Relaxed structures from a DFT study of Mn on Ga's site at the threading screw (c-type) dislocation in GaN (P63mc)

They can include metastable forms and reference structures, such as a clean host or a free molecule. Learned potentials proposed many of the starting structures, and made any amorphous part.

The defect in the dipole's cell (Ga335MnN336, net moment 4 μB), relaxed in r2SCAN:
672
Lattice="17.5781 -19.2567 2.5678 20.6375 19.2567 -2.5087 0 0 10.3674" pbc="T T T"
N 15.382 13.301 -1.39
N 16.968 10.534 -1.337
N 23.311 10.562 -1.303
N 24.893 13.329 -1.292
N 20.139 10.552 -1.242
N 18.546 13.314 -1.188
N 21.72 13.325 -1.161
N 23.29 16.094 -0.992
Ga 13.752 8.698 -0.916
Ga 26.519 8.727 -0.889
N 20.115 16.086 -0.948
Ga 15.349 11.453 -0.798
Ga 15.345 5.948 -0.657
Ga 24.919 5.986 -0.676
Ga 16.942 8.702 -0.682
Ga 23.327 8.727 -0.666
Ga 24.923 11.476 -0.732
Ga 20.135 8.717 -0.596
Ga 18.536 11.46 -0.617
Ga 21.73 11.471 -0.597
Ga 16.935 14.21 -0.572
Ga 18.541 5.962 -0.506
Ga 21.731 5.977 -0.51
Ga 20.126 14.214 -0.46
Ga 23.32 14.223 -0.51
N 4.248 3.245 -0.258
Ga 16.953 3.211 -0.323
Ga 20.142 3.223 -0.273
Ga 23.322 3.243 -0.34
Ga 18.516 16.959 -0.241
Ga 21.702 16.967 -0.227
Ga 12.196 0.46 0.021
Ga 15.384 0.464 -0.004
Ga 18.567 0.468 0.01
Ga 21.737 0.482 0.02
Ga 24.88 0.517 -0.002
N 32.807 3.209 -0.002
N 7.495 3.231 0.055
N 9.261 0.388 0.234
Ga 2.631 2.293 0.224
Ga 17.008 -2.287 0.33
Ga 5.826 2.29 0.348
Ga 23.387 -2.261 0.391
Ga 34.458 2.261 0.379
N 28.254 -3.168 0.491
Ga 13.822 -2.283 0.485
N 9.054 5.95 0.5
N 31.226 5.962 0.471
Ga 26.567 -2.236 0.625
Ga 31.253 2.236 0.642
N 29.58 3.204 0.641
N 10.624 8.704 0.695
N 29.652 8.728 0.733
Ga 24.987 -5.014 0.79
N 8.945 -3.145 0.776
N 10.739 3.213 0.807
Ga 32.867 5.013 0.844
N 7.426 -5.926 0.918
Ga 12.238 -5.023 0.911
Ga 10.631 -2.243 0.939
Ga 9.05 2.385 0.87
Ga 7.395 5.032 0.868
N 28.063 5.962 0.928
N 12.223 5.943 0.972
N 13.795 8.697 1.04
Ga 10.643 -7.771 1.141
Ga 26.576 -7.781 1.083
N 31.381 -3.165 1.149
Ga 8.989 7.779 1.148
N 26.483 8.73 1.067
Ga 28.156 -4.998 1.191
N 15.394 11.441 1.155
N 24.897 11.496 1.223
N 5.81 -3.164 1.314
N 26.494 3.173 1.341
Ga 29.711 5.015 1.309
N 15.373 5.919 1.3
N 24.901 5.954 1.279
N 16.965 8.687 1.273
N 23.312 8.721 1.288
N 18.554 11.466 1.336
Ga 29.744 -7.789 1.448
Ga 9.059 -4.984 1.363
N 13.8 3.134 1.44
Ga 10.584 5.023 1.39
N 18.552 5.932 1.449
N 21.729 5.947 1.445
N 20.138 8.707 1.358
N 21.725 11.481 1.357
N 16.978 14.228 1.382
N 23.307 14.254 1.444
Ga 7.473 -7.771 1.497
N 34.519 -3.168 1.519
Ga 29.737 -2.203 1.539
Ga 12.166 7.785 1.537
Ga 28.112 7.8 1.543
N 20.138 14.239 1.494
N 16.972 3.163 1.634
N 23.331 3.182 1.618
Ga 13.76 10.535 1.648
Ga 31.33 -5.034 1.686
N 7.16 -0.372 1.661
N 28.248 0.358 1.724
N 20.152 3.177 1.683
Ga 26.52 10.564 1.715
N 18.548 16.997 1.712
N 21.712 17.005 1.728
Ga 5.873 -5.03 1.783
N 1.021 -0.407 1.85
N 4.161 -0.388 1.802
Ga 28.126 2.294 1.841
Ga 26.528 5.054 1.815
Ga 15.348 7.781 1.841
Ga 24.928 7.809 1.848
Ga 15.372 13.256 1.842
Ga 7.394 -2.253 1.887
N 32.874 -0.374 1.869
N 36.065 -0.409 1.919
Ga 13.752 5.025 1.869
Ga 16.952 10.526 1.893
Ga 23.332 10.559 1.926
Ga 24.926 13.319 1.935
N 12.25 0.287 1.977
N 15.414 0.391 1.952
N 18.588 0.415 1.966
N 21.774 0.423 1.978
N 24.977 0.414 1.962
Ga 18.545 7.789 1.999
Ga 21.737 7.804 2.002
Ga 20.14 10.547 1.989
Ga 18.543 13.288 2.041
N 29.537 -0.283 2.054
Ga 12.23 2.217 2.055
Ga 16.95 5.039 2.1
Ga 23.336 5.059 2.086
Ga 21.733 13.303 2.068
N 18.609 -16.017 2.241
Ga 4.246 -2.277 2.185
Ga 32.902 -2.292 2.153
N 2.618 2.355 2.18
Ga 20.144 5.049 2.165
Ga 23.32 16.059 2.235
N 15.395 -16.027 2.298
N 17.017 -2.341 2.285
N 20.209 -2.329 2.27
Ga 8.803 0.343 2.306
Ga 15.381 2.285 2.32
Ga 24.939 2.314 2.286
N 34.443 2.342 2.339
N 5.804 2.381 2.297
Ga 20.127 16.044 2.28
N 13.835 -2.364 2.438
N 23.416 -2.322 2.35
Ga 18.563 2.297 2.401
Ga 21.75 2.307 2.4
N 16.999 -13.284 2.486
N 20.211 -13.277 2.494
N 18.614 -5.076 2.498
N 21.817 -5.062 2.544
N 13.785 -13.294 2.647
N 18.607 -10.534 2.586
N 17.001 -7.81 2.642
N 20.222 -7.802 2.624
N 15.416 -5.082 2.594
N 26.651 -2.338 2.603
Ga 2.599 0.465 2.584
Ga 5.715 0.476 2.58
N 31.23 2.42 2.633
N 23.427 -13.287 2.685
N 15.395 -10.551 2.676
N 21.822 -10.542 2.674
N 25.016 -5.048 2.746
Ga 17.006 -0.457 2.705
Ga 20.183 -0.448 2.709
Ga 23.372 -0.432 2.737
Ga 34.479 0.442 2.687
Ga 31.362 0.542 2.689
Ga 37.653 0.456 2.662
Ga 17.015 -16.97 2.794
N 13.804 -7.816 2.799
N 23.423 -7.797 2.758
Ga 13.845 -0.461 2.756
Ga 26.58 -0.425 2.759
N 8.964 2.269 2.826
N 7.425 5.059 2.822
N 32.844 5.075 2.8
N 12.193 -10.54 2.906
N 25.021 -10.549 2.914
N 12.228 -5.092 2.863
N 10.677 -2.422 2.899
Ga 18.606 -14.214 3.046
N 26.61 -7.796 3.038
Ga 18.617 -3.205 2.987
Ga 21.806 -3.189 3.023
Ga 4.202 3.216 2.968
Ga 15.416 -14.225 3.115
Ga 21.792 -14.215 3.137
N 10.603 -7.772 3.098
N 28.207 -5.061 3.15
Ga 15.442 -3.211 3.074
Ga 10.714 -0.536 3.107
N 9.037 7.766 3.106
Ga 17.012 -11.466 3.216
Ga 20.205 -11.458 3.218
Ga 17.025 -5.961 3.218
Ga 20.214 -5.951 3.195
Ga 25.006 -3.165 3.196
Ga 32.872 3.195 3.22
Ga 15.422 -8.722 3.343
Ga 18.615 -8.701 3.253
Ga 21.806 -8.705 3.321
Ga 23.398 -5.94 3.317
N 9.007 -4.992 3.324
Ga 7.378 3.179 3.267
N 29.63 5.03 3.27
Ga 13.822 -11.473 3.381
Ga 23.388 -11.466 3.396
N 29.791 -7.798 3.404
Ga 13.849 -5.975 3.389
Ga 12.299 -3.241 3.367
N 10.63 4.969 3.352
Ga 24.983 -8.711 3.538
N 7.429 -7.755 3.454
N 29.935 -2.483 3.482
N 12.208 7.751 3.495
N 28.064 7.793 3.5
Ga 12.232 -8.708 3.57
Ga 26.563 -5.95 3.61
N 31.42 -5.087 3.635
N 13.795 10.528 3.604
Ga 10.646 -11.471 3.677
Ga 10.651 -5.935 3.727
N 5.842 -4.98 3.742
Ga 28.197 -3.232 3.715
Ga 8.982 5.924 3.724
Ga 31.286 5.942 3.696
N 26.484 10.563 3.67
N 7.426 -2.171 3.847
N 27.954 2.252 3.796
N 13.798 4.983 3.827
N 26.459 5.041 3.77
N 15.379 7.762 3.796
N 24.893 7.802 3.802
N 16.968 10.534 3.847
N 15.382 13.301 3.794
Ga 9.058 -8.697 3.9
Ga 28.155 -8.714 3.87
Ga 29.626 3.21 3.878
Ga 10.577 8.699 3.923
N 20.139 10.552 3.942
N 23.311 10.562 3.88
N 24.893 13.329 3.891
Ga 29.753 -5.969 4.036
Ga 9.076 -3.165 3.98
N 12.243 2.174 4
Ga 10.567 3.136 4
N 23.303 5.038 4.039
N 18.554 7.778 3.952
N 21.724 7.794 3.955
Ga 29.698 8.718 3.96
N 18.546 13.314 3.996
N 21.72 13.325 4.023
Ga 7.475 -5.931 4.145
N 32.988 -2.265 4.101
N 4.252 -2.23 4.141
Ga 29.727 -0.703 4.128
N 16.968 5.009 4.054
N 20.139 5.025 4.118
N 24.871 2.282 4.237
Ga 12.156 5.93 4.199
Ga 28.104 5.97 4.157
N 20.115 16.086 4.236
N 23.29 16.095 4.192
N 15.384 2.243 4.274
Ga 13.753 8.698 4.268
Ga 26.519 8.727 4.295
Ga 31.394 -3.306 4.4
N 18.559 2.261 4.355
N 21.726 2.273 4.354
Ga 15.349 11.453 4.385
Ga 5.893 -3.175 4.539
N 2.642 0.506 4.537
N 5.847 0.538 4.513
Ga 15.345 5.947 4.527
Ga 24.919 5.986 4.507
Ga 16.942 8.702 4.502
Ga 23.327 8.727 4.517
Ga 24.923 11.476 4.451
N 31.307 0.409 4.645
N 34.493 0.483 4.64
N 37.671 0.495 4.617
Ga 26.503 3.254 4.568
Ga 20.135 8.717 4.588
Ga 18.536 11.461 4.566
Ga 21.73 11.471 4.587
Ga 16.935 14.211 4.612
Ga 34.524 -3.227 4.745
N 13.777 -0.512 4.712
N 16.978 -0.496 4.66
N 20.158 -0.487 4.663
N 23.315 -0.479 4.69
N 26.401 -0.478 4.719
Ga 13.744 3.197 4.662
Ga 18.541 5.962 4.678
Ga 21.731 5.977 4.674
Ga 20.127 14.215 4.724
Ga 23.32 14.223 4.673
N 17.005 -16.914 4.751
Ga 23.322 3.242 4.844
N 18.602 -3.235 4.944
Ga 7.504 -0.402 4.9
Ga 28.009 0.509 4.927
N 4.248 3.245 4.926
Ga 16.953 3.21 4.86
Ga 20.142 3.223 4.911
Ga 18.516 16.959 4.943
N 18.604 -14.17 5.001
N 15.393 -3.237 5.031
N 21.809 -3.224 4.98
Ga 4.255 -0.446 5.036
Ga 21.702 16.968 4.957
N 15.402 -14.18 5.071
N 21.803 -14.164 5.091
Ga 1.055 -0.457 5.078
Ga 32.892 -0.504 5.081
Ga 36.085 -0.472 5.145
N 10.463 -0.406 5.087
N 16.997 -11.443 5.167
N 20.218 -11.437 5.168
N 18.614 -8.701 5.21
N 17.006 -5.977 5.176
N 20.218 -5.97 5.152
N 25.022 -3.215 5.157
Ga 12.198 0.459 5.205
Ga 15.385 0.463 5.18
Ga 18.568 0.466 5.194
Ga 21.737 0.48 5.204
Ga 24.879 0.515 5.182
N 7.496 3.229 5.239
N 32.806 3.207 5.182
N 13.797 -11.446 5.336
N 15.397 -8.709 5.297
N 21.829 -8.706 5.273
N 13.793 -5.965 5.346
N 23.427 -5.962 5.274
N 12.166 -3.207 5.33
N 23.419 -11.449 5.35
N 9.261 0.387 5.418
Ga 2.631 2.294 5.408
Ga 15.415 -16.059 5.524
Ga 18.6 -16.045 5.469
N 12.192 -8.705 5.526
N 25.026 -8.717 5.494
Ga 17.009 -2.29 5.515
Ga 20.196 -2.284 5.498
Ga 5.826 2.29 5.532
N 10.602 -11.467 5.635
N 26.627 -5.956 5.569
Ga 23.385 -2.264 5.575
Ga 34.457 2.261 5.563
Ga 17.009 -13.3 5.718
Ga 20.195 -13.291 5.725
N 10.587 -5.936 5.687
Ga 18.613 -5.045 5.728
N 28.253 -3.169 5.675
Ga 13.825 -2.287 5.67
N 9.056 5.948 5.684
N 31.224 5.96 5.655
Ga 18.608 -10.556 5.8
N 28.205 -8.728 5.827
Ga 15.424 -5.044 5.823
Ga 21.803 -5.031 5.773
Ga 26.566 -2.237 5.808
Ga 31.252 2.234 5.826
N 29.579 3.203 5.825
Ga 13.828 -13.305 5.873
Ga 23.38 -13.301 5.91
Ga 15.417 -10.551 5.906
Ga 21.801 -10.543 5.904
N 9.015 -8.701 5.856
Ga 17.013 -7.807 5.871
Ga 20.219 -7.799 5.858
N 10.625 8.703 5.879
N 29.65 8.728 5.917
Ga 13.825 -7.795 6.028
Ga 23.401 -7.786 5.987
N 29.796 -5.953 5.993
Ga 24.986 -5.016 5.974
N 8.945 -3.146 5.96
N 10.74 3.212 5.991
Ga 32.865 5.011 6.028
Ga 24.985 -10.554 6.142
Ga 12.232 -10.548 6.134
N 7.427 -5.926 6.102
Ga 12.24 -5.024 6.095
Ga 10.632 -2.244 6.122
Ga 9.05 2.384 6.054
Ga 7.396 5.03 6.052
N 28.062 5.961 6.112
N 12.224 5.943 6.156
N 13.796 8.696 6.224
Ga 10.644 -7.772 6.324
Ga 26.575 -7.782 6.266
N 31.381 -3.165 6.333
Ga 8.992 7.777 6.332
N 26.483 8.73 6.251
N 15.395 11.441 6.338
Ga 28.155 -4.999 6.375
N 24.896 11.496 6.406
Ga 9.059 -4.985 6.546
N 5.811 -3.163 6.498
N 26.494 3.173 6.525
Ga 29.71 5.014 6.493
N 15.373 5.918 6.484
N 24.901 5.954 6.462
N 16.965 8.687 6.456
N 20.138 8.707 6.541
N 23.312 8.721 6.471
N 18.554 11.466 6.52
N 21.724 11.481 6.54
Ga 29.744 -7.79 6.631
N 13.801 3.134 6.624
Ga 10.585 5.022 6.573
N 18.552 5.931 6.632
N 21.728 5.947 6.629
N 16.978 14.228 6.566
N 23.307 14.254 6.628
Ga 7.473 -7.771 6.681
N 34.519 -3.168 6.703
Ga 29.736 -2.203 6.723
Ga 12.167 7.785 6.721
Ga 28.111 7.799 6.727
N 20.138 14.239 6.677
N 7.16 -0.37 6.845
N 16.972 3.162 6.818
N 23.33 3.182 6.801
Ga 13.761 10.535 6.832
Ga 31.33 -5.034 6.869
N 28.248 0.358 6.907
N 20.152 3.176 6.867
Ga 26.518 10.564 6.899
N 18.548 16.997 6.896
N 21.712 17.005 6.911
Ga 5.873 -5.03 6.967
N 1.021 -0.406 7.034
N 4.161 -0.388 6.986
Ga 28.126 2.294 7.025
Ga 26.527 5.054 6.999
Ga 15.349 7.78 7.024
Ga 24.928 7.809 7.031
Ga 15.372 13.256 7.025
Ga 7.394 -2.252 7.071
N 32.875 -0.373 7.053
N 36.065 -0.408 7.103
N 15.415 0.389 7.136
N 24.977 0.414 7.146
Ga 13.753 5.024 7.053
Ga 16.953 10.526 7.077
Ga 23.331 10.559 7.11
Ga 24.926 13.319 7.119
N 29.537 -0.282 7.238
N 12.251 0.286 7.161
N 18.588 0.413 7.15
N 21.773 0.422 7.162
Ga 12.231 2.216 7.239
Ga 18.545 7.789 7.182
Ga 21.737 7.804 7.186
Ga 20.14 10.547 7.172
Ga 18.543 13.288 7.225
Ga 32.902 -2.292 7.337
Ga 16.95 5.039 7.283
Ga 20.144 5.049 7.349
Ga 23.336 5.058 7.269
Ga 21.732 13.303 7.252
N 18.609 -16.017 7.425
Ga 4.246 -2.277 7.369
N 2.618 2.357 7.364
Ga 23.32 16.059 7.418
N 15.394 -16.028 7.482
N 17.019 -2.346 7.47
N 20.208 -2.333 7.454
N 23.416 -2.322 7.534
Ga 8.803 0.343 7.491
Ga 15.381 2.284 7.504
Ga 24.939 2.314 7.47
N 34.444 2.344 7.523
N 5.803 2.384 7.482
Ga 20.127 16.044 7.463
N 13.837 -2.366 7.622
Ga 18.563 2.296 7.585
Ga 21.75 2.306 7.584
N 16.995 -13.286 7.673
N 20.213 -13.276 7.681
N 18.602 -10.56 7.727
N 18.615 -5.091 7.683
N 21.82 -5.063 7.727
N 13.782 -13.298 7.83
N 16.957 -7.84 7.839
N 20.277 -7.819 7.814
N 15.417 -5.09 7.777
N 26.651 -2.337 7.787
Ga 2.599 0.467 7.768
Ga 5.714 0.477 7.764
Ga 37.654 0.457 7.846
N 31.231 2.421 7.817
N 23.43 -13.29 7.868
N 15.386 -10.56 7.86
N 21.829 -10.547 7.859
N 23.445 -7.799 7.941
N 25.019 -5.047 7.929
Ga 13.846 -0.463 7.939
Ga 17.006 -0.46 7.889
Ga 20.182 -0.45 7.893
Ga 23.372 -0.432 7.921
Ga 26.58 -0.425 7.943
Ga 34.48 0.443 7.87
Ga 31.363 0.543 7.873
Ga 17.015 -16.97 7.978
N 13.786 -7.818 7.981
N 12.227 -5.092 8.047
N 8.963 2.27 8.01
N 7.423 5.061 8.006
N 32.845 5.077 7.984
N 25.025 -10.551 8.098
N 12.19 -10.542 8.091
N 10.677 -2.423 8.082
Ga 18.605 -14.212 8.229
N 26.618 -7.796 8.222
Ga 18.618 -3.214 8.171
Ga 21.807 -3.19 8.207
Ga 4.2 3.219 8.152
Ga 15.414 -14.226 8.3
Ga 21.793 -14.214 8.322
N 10.597 -7.772 8.281
N 28.208 -5.06 8.334
Ga 15.443 -3.216 8.257
Ga 10.715 -0.536 8.29
N 9.036 7.767 8.29
Ga 17.013 -11.459 8.397
Ga 20.201 -11.448 8.399
Mn 18.61 -8.697 8.432
Ga 17.023 -5.975 8.405
Ga 20.222 -5.964 8.38
Ga 25.007 -3.165 8.38
Ga 32.872 3.196 8.404
Ga 15.391 -8.735 8.536
Ga 21.836 -8.711 8.512
Ga 23.401 -5.942 8.5
N 9.006 -4.991 8.507
Ga 7.377 3.181 8.451
N 10.629 4.97 8.535
N 29.63 5.031 8.454
Ga 13.816 -11.48 8.565
Ga 23.392 -11.47 8.58
N 7.427 -7.755 8.638
N 29.793 -7.798 8.588
Ga 13.846 -5.979 8.573
Ga 12.299 -3.242 8.551
Ga 24.994 -8.712 8.723
N 29.935 -2.482 8.666
N 12.208 7.751 8.679
N 28.065 7.794 8.683
Ga 12.221 -8.709 8.754
Ga 26.565 -5.95 8.794
N 31.42 -5.087 8.818
N 13.795 10.528 8.788
Ga 10.643 -11.473 8.861
Ga 10.649 -5.935 8.911
N 5.841 -4.979 8.925
Ga 28.197 -3.232 8.899
Ga 8.981 5.925 8.908
Ga 31.287 5.942 8.88
N 26.484 10.563 8.854
N 7.426 -2.171 9.03
N 27.954 2.252 8.979
N 13.798 4.983 9.011
N 26.459 5.042 8.954
N 15.379 7.762 8.98
N 24.893 7.802 8.986
Ga 9.055 -8.697 9.084
Ga 28.16 -8.714 9.054
Ga 29.627 3.21 9.062
N 18.554 7.778 9.135
N 21.724 7.794 9.139
Ga 10.577 8.699 9.107
Ga 29.698 8.718 9.144
Ga 29.754 -5.968 9.22
Ga 9.076 -3.165 9.164
N 12.242 2.175 9.183
Ga 10.566 3.137 9.183
N 16.967 5.009 9.238
N 23.304 5.038 9.222
Ga 7.474 -5.931 9.329
N 32.988 -2.265 9.285
N 4.252 -2.23 9.325
Ga 29.728 -0.703 9.312
N 20.139 5.025 9.302
Ga 28.104 5.971 9.341
N 24.871 2.283 9.421
Ga 12.156 5.93 9.383
N 15.383 2.244 9.457
N 18.559 2.262 9.539
N 21.726 2.274 9.537
Ga 31.394 -3.305 9.584
Ga 5.893 -3.175 9.722
N 2.642 0.506 9.721
N 5.847 0.538 9.697
N 16.978 -0.494 9.843
N 20.159 -0.485 9.847
N 31.308 0.41 9.829
N 34.493 0.484 9.824
N 37.671 0.495 9.8
Ga 13.744 3.197 9.845
Ga 26.503 3.254 9.751
N 17.005 -16.913 9.935
Ga 34.524 -3.227 9.929
N 13.776 -0.51 9.895
N 23.316 -0.477 9.873
N 26.402 -0.477 9.903
N 18.602 -3.229 10.125
Ga 7.503 -0.402 10.084
Ga 28.01 0.51 10.111
N 18.603 -14.166 10.184
N 15.391 -3.231 10.213
N 21.811 -3.218 10.163
Ga 4.255 -0.446 10.219
N 15.404 -14.175 10.255
N 21.8 -14.158 10.275
N 20.222 -5.95 10.331
N 25.023 -3.214 10.341
Ga 1.055 -0.458 10.262
Ga 32.892 -0.503 10.265
Ga 36.085 -0.472 10.328
N 10.463 -0.405 10.271
N 17.007 -11.427 10.356
N 20.204 -11.419 10.357
N 18.606 -8.635 10.402
N 17 -5.956 10.354
N 13.799 -11.444 10.52
N 23.415 -11.446 10.534
N 15.393 -8.701 10.487
N 21.827 -8.696 10.465
N 13.792 -5.962 10.529
N 23.428 -5.959 10.457
N 12.165 -3.206 10.514
Ga 15.416 -16.056 10.708
Ga 18.6 -16.042 10.653
N 12.19 -8.703 10.711
N 25.027 -8.715 10.68
Ga 20.197 -2.28 10.681
N 10.602 -11.466 10.818
N 26.627 -5.955 10.753
Ga 17.012 -13.291 10.899
Ga 20.191 -13.281 10.906
N 10.586 -5.935 10.87
Ga 18.613 -5.035 10.909
Ga 18.604 -10.515 10.993
N 9.014 -8.701 11.04
N 28.205 -8.727 11.012
Ga 20.219 -7.768 11.037
Ga 15.419 -5.034 11.007
Ga 21.808 -5.022 10.956
Ga 13.828 -13.302 11.057
Ga 23.378 -13.298 11.095
Ga 15.418 -10.545 11.091
Ga 21.798 -10.536 11.088
Ga 17.001 -7.775 11.057
Ga 13.821 -7.791 11.214
Ga 23.402 -7.782 11.172
N 29.796 -5.953 11.177
Ga 24.984 -10.552 11.325
Ga 12.232 -10.547 11.318
